Relaxed crystal structures

Pt5P2 (C2/c), relaxed in PBE:
{"group": "C2/c", "cell": {"a": 14.937, "b": 4.558, "c": 7.504, "beta": 109.81}, "sites": [["Pt", "8f", 0.0693, 0.3013, 0.6343], ["Pt", "8f", 0.1911, 0.9964, 0.4554], ["Pt", "4e", 0, 0.1881, 0.25], ["P", "8f", 0.1418, 0.4953, 0.4348]]}

Pt5P2 (C2/c), no spin, relaxed in PBE:
{"group": "C2/c", "cell": {"a": 10.081, "b": 5.71, "c": 8.563, "beta": 107.69}, "sites": [["Pt", "8f", 0.0916, 0.4635, 0.6444], ["Pt", "8f", 0.2252, 0.9838, 0.5436], ["Pt", "4e", 0, -0.0666, 0.25], ["P", "8f", 0.1772, 0.189, 0.2739]]}

Pt5P2 (C2/c), relaxed in PBE:
{"group": "C2/c", "cell": {"a": 9.617, "b": 5.63, "c": 8.956, "beta": 109.15}, "sites": [["Pt", "8f", 0.1338, 0.5193, 0.3812], ["Pt", "8f", 0.1721, 1.0182, 0.3134], ["Pt", "4a", 0, 0, 0], ["P", "8f", 0.0978, 0.3499, 0.1262]]}

Pt5P2 (C2/c), no spin, relaxed in PBE:
{"group": "C2/c", "cell": {"a": 11.307, "b": 5.414, "c": 8.622, "beta": 119.13}, "sites": [["Pt", "8f", 0.0997, 0.6678, 0.4235], ["Pt", "8f", 0.225, 0.04, 0.2112], ["Pt", "4e", 0, 0.1286, 0.25], ["P", "8f", 0.0876, 0.284, 0.5358]]}

Pt5P2 (C2/c), no spin, relaxed in PBE:
{"group": "C2/c", "cell": {"a": 8.468, "b": 6.701, "c": 8.017, "beta": 84.56}, "sites": [["Pt", "8f", 0.0341, 0.195, 0.4166], ["Pt", "8f", 0.2271, -0.0188, 0.1485], ["Pt", "4e", 0, 0.7022, 0.25], ["P", "8f", 0.1464, 0.4466, 0.1103]]}

Pt2P (Fm-3m), relaxed in PBE:
{"group": "Fm-3m", "cell": {"a": 5.765}, "sites": [["P", "4a", 0, 0, 0], ["Pt", "8c", 0.25, 0.25, 0.25]]}

PtP (P63/mmc), relaxed in PBE:
{"group": "P6_3/mmc", "cell": {"a": 3.675, "c": 5.5}, "sites": [["Pt", "2a", 0, 0, 0], ["P", "2c", "1/3", "2/3", 0.25]]}

IrP (P63/mmc), no spin, relaxed in PBE:
{"group": "P6_3/mmc", "cell": {"a": 3.586, "c": 5.382}, "sites": [["Ir", "2a", 0, 0, 0], ["P", "2c", "1/3", "2/3", 0.25]]}

Pt5P2 (C2/c), relaxed in PBE:
{"group": "C2/c", "cell": {"a": 12.222, "b": 5.868, "c": 7.336, "beta": 112.63}, "sites": [["Pt", "8f", 0.0777, 0.6539, 0.4462], ["Pt", "8f", 0.2584, 0.0419, 0.2263], ["Pt", "4e", 0, 0.265, 0.25], ["P", "8f", 0.1394, 1.0001, 0.3966]]}

Pt2P (I4/mmm), relaxed in PBE:
{"group": "I4/mmm", "cell": {"a": 3.882, "c": 6.394}, "sites": [["P", "2a", 0, 0, 0], ["Pt", "4d", 0, 0.5, 0.25]]}
